Relaxed surfaces of AcAs (Fm-3m)

Miller indices refer to the conventional cell with roughly a = 6.4 Å. A slab's termination, or an adsorbate's site, needn't be the most stable one. Unless it was free, the lattice is the bulk crystal's, which may come from another functional.

A (100) slab (5 Ac and 5 As atoms), relaxed in r2SCAN+rVV10:
10
Lattice="4.5376 0 0 0 4.5376 0 0 0 28.6342" pbc="T T F"
As 0 0 7.947
Ac 2.269 2.269 7.986
Ac 0 0 11.105
As 2.269 2.269 11.106
As 0 0 14.317
Ac 2.269 2.269 14.317
Ac 0 0 17.529
As 2.269 2.269 17.528
Ac 2.269 2.269 20.648
As 0 0 20.687
